Relaxed structures: P63/mmc V2GaC(0001) on F-43m BeS(110)

12 cells of V2GaC(0001) on 5 of BeS(110), with [1-210] along [1-11]; the film is strained by −1.6% and −3.5% in the plane and +2.0% along its normal. The learned potential PET-MAD placed the film on the substrate, for up to three pairs of terminations. DFT then relaxed up to 6 Å on each side of the interface, with the rest of the substrate held and the rest of the film rigid, and the same atoms of each slab alone.

The interface (55 Be, 24 C, 24 Ga, 55 S and 48 V atoms), relaxed in r2SCAN+rVV10:
206
Lattice="-6.8798 4.8647 0 -3.4399 -9.7294 0 0 0 43.2" pbc="T T F"
S -5.162 -6.14 6.5
S -8.602 -1.275 6.5
S -5.162 -1.275 6.5
S -1.722 -1.275 6.5
S -5.162 3.59 6.5
Be -6.882 -5.204 6.992
Be -3.442 -5.204 6.992
Be -6.882 -0.339 6.992
Be -3.442 -0.339 6.992
Be -6.882 4.526 6.992
S -3.438 -8.509 8.308
Be -5.158 -7.295 8.25
S -6.878 -3.645 8.308
S -3.438 -3.645 8.308
Be -8.598 -2.43 8.25
Be -5.158 -2.43 8.25
Be -1.718 -2.43 8.25
S -6.878 1.22 8.308
S -3.438 1.22 8.308
Be -5.158 2.434 8.25
S -5.159 -6.088 10.006
Be -6.879 -4.868 10.037
Be -3.439 -4.868 10.037
S -8.599 -1.223 10.006
S -5.159 -1.223 10.006
S -1.72 -1.223 10.006
Be -6.879 -0.004 10.037
Be -3.439 -0.004 10.037
S -5.159 3.641 10.006
Be -6.879 4.861 10.037
S -3.44 -8.513 11.73
Be -5.16 -7.297 11.73
S -6.88 -3.648 11.73
S -3.44 -3.649 11.73
Be -8.6 -2.432 11.73
Be -5.16 -2.432 11.73
Be -1.72 -2.432 11.73
S -6.88 1.216 11.73
S -3.44 1.216 11.73
Be -5.16 2.432 11.73
S -5.16 -6.081 13.45
Be -6.88 -4.865 13.45
Be -3.44 -4.865 13.45
S -8.6 -1.216 13.45
S -5.16 -1.216 13.45
S -1.72 -1.216 13.45
Be -6.88 0 13.45
Be -3.44 0 13.45
Be 0 0 13.45
S -5.16 3.648 13.45
S -3.44 -8.513 15.17
Be -5.16 -7.297 15.17
S -6.88 -3.648 15.17
S -3.44 -3.649 15.17
Be -8.6 -2.432 15.17
Be -5.16 -2.432 15.17
Be -1.72 -2.432 15.17
S -6.88 1.216 15.17
S -3.44 1.216 15.17
Be -5.16 2.432 15.17
S -5.16 -6.081 16.89
Be -6.88 -4.865 16.89
Be -3.44 -4.865 16.89
S -8.6 -1.216 16.89
S -5.16 -1.216 16.89
S -1.72 -1.216 16.89
Be -6.88 0 16.89
Be -3.44 0 16.89
Be 0 0 16.89
S -5.16 3.649 16.89
S -3.44 -8.513 18.61
Be -5.16 -7.297 18.61
S -6.88 -3.648 18.61
S -3.44 -3.649 18.61
Be -8.6 -2.432 18.61
Be -5.16 -2.432 18.61
Be -1.72 -2.432 18.61
S -6.88 1.216 18.61
S -3.44 1.216 18.61
Be -5.16 2.432 18.61
S -5.156 -6.052 20.255
Be -6.897 -4.868 20.3
Be -3.425 -4.837 20.33
S -5.172 -1.203 20.339
Be -3.447 -0.033 20.316
S -5.165 3.642 20.325
Be -6.879 4.829 20.291
S -8.594 -1.178 20.357
S -1.711 -1.24 20.368
Be -6.873 0.039 20.381
S -3.44 -8.525 21.944
Be -5.166 -7.364 21.864
S -6.931 -3.617 21.963
S -3.401 -3.597 22.037
Be -5.181 -2.497 21.981
S -3.478 1.232 21.987
Be -8.652 -2.408 22.052
Be -5.149 2.49 22.07
Be -1.689 -2.39 22.166
S -6.829 1.218 22.201
S -5.182 -6.101 23.41
Be -6.656 -4.795 23.638
Be -3.699 -4.771 23.725
Be -3.451 -9.34 23.813
S -8.487 -6 23.903
S -5.425 -1.768 23.943
S -1.62 -1.028 23.95
Be -6.189 0.141 23.931
Be -3.588 0.661 23.938
S -8.979 -1.581 24.029
V -7.251 -1.667 25.693
V -2.972 -7.804 25.813
V -5.322 -6.183 25.758
V -7.608 -4.635 25.828
V -5.022 -3.311 25.763
V -4.731 -0.498 25.827
V -2.09 0.647 25.793
V -4.466 2.296 25.766
V -6.712 3.931 25.762
V -2.648 -4.971 25.854
V -2.382 -2.164 25.871
V -7.002 1.128 25.938
C -3.93 -9.176 26.941
C -6.234 -7.55 26.858
C -3.67 -6.316 26.879
C -5.96 -4.704 26.89
C -3.39 -3.493 26.928
C -8.233 -3.077 26.866
C -3.072 -0.656 26.921
C -8.527 -5.944 26.969
C -0.81 -2.243 26.993
C -5.652 -1.865 26.957
C -7.933 -0.247 26.969
C -5.375 0.976 26.974
V -4.617 -7.662 28.031
V -4.341 -4.843 28.036
V -6.634 -3.213 28.024
V -6.892 -6.062 28.062
V -9.2 -4.431 28.057
V -1.77 -3.623 28.106
V -4.027 -2.004 28.075
V -8.905 -1.604 28.053
V -1.458 -0.765 28.096
V -6.32 -0.392 28.082
V -3.731 0.852 28.054
V -6.043 2.471 28.085
Ga -2.979 -7.799 30.175
Ga -5.256 -6.176 30.178
Ga -2.705 -4.972 30.186
Ga -7.554 -4.555 30.174
Ga -4.994 -3.343 30.177
Ga -2.4 -2.117 30.197
Ga -7.278 -1.73 30.183
Ga -4.683 -0.5 30.187
Ga -2.114 0.738 30.185
Ga -6.99 1.117 30.193
Ga -4.404 2.342 30.187
Ga -6.697 3.968 30.196
V -4.61 -7.674 32.3
V -6.903 -6.053 32.3
V -4.323 -4.836 32.3
V -9.196 -4.431 32.3
V -1.743 -3.62 32.3
V -6.616 -3.215 32.3
V -4.036 -1.999 32.3
V -8.909 -1.593 32.3
V -1.456 -0.782 32.3
V -6.33 -0.377 32.3
V -3.75 0.839 32.3
V -6.043 2.461 32.3
C -3.943 -9.163 33.439
C -6.236 -7.542 33.439
C -3.656 -6.326 33.439
C -8.53 -5.92 33.439
C -5.95 -4.704 33.439
C -3.37 -3.488 33.439
C -8.243 -3.083 33.439
C -5.663 -1.866 33.439
C -3.083 -0.65 33.439
C -7.956 -0.245 33.439
C -5.376 0.971 33.439
C -7.67 2.593 33.439
V -2.987 -7.815 34.566
V -5.281 -6.194 34.566
V -2.701 -4.978 34.566
V -7.574 -4.572 34.566
V -4.994 -3.356 34.566
V -2.414 -2.14 34.566
V -7.287 -1.735 34.566
V -4.707 -0.518 34.566
V -2.127 0.698 34.566
V -7.001 1.103 34.566
V -4.421 2.32 34.566
V -6.714 3.941 34.566
Ga -4.604 -7.673 36.693
Ga -6.898 -6.052 36.693
Ga -4.318 -4.835 36.693
Ga -9.191 -4.43 36.693
Ga -1.738 -3.619 36.693
Ga -6.611 -3.214 36.693
Ga -4.031 -1.998 36.693
Ga -8.904 -1.592 36.693
Ga -1.451 -0.782 36.693
Ga -6.324 -0.376 36.693
Ga -3.744 0.84 36.693
Ga -6.038 2.462 36.693

The strained slab of P63/mmc V2GaC(0001) alone (24 C, 24 Ga and 48 V atoms), relaxed in r2SCAN+rVV10:
96
Lattice="-6.8798 4.8647 0 -3.4399 -9.7294 0 0 0 24" pbc="T T F"
V -2.988 -7.79 6.591
V -5.281 -6.168 6.591
V -2.701 -4.952 6.591
V -7.574 -4.547 6.591
V -4.994 -3.331 6.591
V -2.414 -2.115 6.591
V -7.288 -1.709 6.591
V -4.708 -0.493 6.591
V -2.128 0.723 6.591
V -7.001 1.129 6.591
V -4.421 2.345 6.591
V -6.714 3.966 6.591
C -3.943 -9.138 7.652
C -6.236 -7.516 7.652
C -3.656 -6.3 7.651
C -8.53 -5.895 7.652
C -5.95 -4.678 7.652
C -3.37 -3.462 7.652
C -8.243 -3.057 7.652
C -5.663 -1.841 7.651
C -3.083 -0.624 7.652
C -7.956 -0.219 7.652
C -5.376 0.997 7.652
C -7.67 2.619 7.652
V -4.611 -7.647 8.807
V -6.904 -6.026 8.807
V -4.324 -4.81 8.807
V -9.197 -4.404 8.807
V -1.744 -3.593 8.807
V -6.617 -3.188 8.807
V -4.037 -1.972 8.807
V -8.911 -1.566 8.807
V -1.458 -0.756 8.807
V -6.331 -0.35 8.807
V -3.751 0.866 8.807
V -6.044 2.488 8.807
Ga -2.977 -7.772 10.937
Ga -5.27 -6.15 10.937
Ga -2.69 -4.934 10.937
Ga -7.563 -4.529 10.937
Ga -4.983 -3.313 10.937
Ga -2.403 -2.096 10.937
Ga -7.276 -1.691 10.937
Ga -4.696 -0.475 10.937
Ga -2.116 0.742 10.937
Ga -6.99 1.147 10.937
Ga -4.41 2.363 10.937
Ga -6.703 3.985 10.937
V -4.609 -7.647 13.047
V -6.902 -6.025 13.047
V -4.322 -4.809 13.047
V -9.195 -4.404 13.047
V -1.742 -3.593 13.047
V -6.616 -3.187 13.047
V -4.036 -1.971 13.047
V -8.909 -1.566 13.047
V -1.456 -0.755 13.047
V -6.329 -0.35 13.047
V -3.749 0.867 13.047
V -6.042 2.488 13.047
C -3.942 -9.136 14.186
C -6.236 -7.514 14.186
C -3.656 -6.298 14.186
C -8.529 -5.893 14.186
C -5.949 -4.677 14.186
C -3.369 -3.461 14.186
C -8.242 -3.055 14.186
C -5.662 -1.839 14.186
C -3.082 -0.623 14.186
C -7.956 -0.217 14.186
C -5.376 0.999 14.186
C -7.669 2.62 14.186
V -2.987 -7.788 15.313
V -5.28 -6.166 15.313
V -2.7 -4.95 15.313
V -7.573 -4.545 15.313
V -4.993 -3.329 15.313
V -2.413 -2.112 15.313
V -7.287 -1.707 15.313
V -4.707 -0.491 15.313
V -2.127 0.725 15.313
V -7 1.131 15.313
V -4.42 2.347 15.313
V -6.713 3.969 15.313
Ga -4.604 -7.646 17.44
Ga -6.897 -6.024 17.44
Ga -4.317 -4.808 17.44
Ga -9.19 -4.403 17.44
Ga -1.737 -3.592 17.44
Ga -6.61 -3.187 17.44
Ga -4.03 -1.97 17.44
Ga -8.904 -1.565 17.44
Ga -1.45 -0.754 17.44
Ga -6.324 -0.349 17.44
Ga -3.744 0.867 17.44
Ga -6.037 2.489 17.44
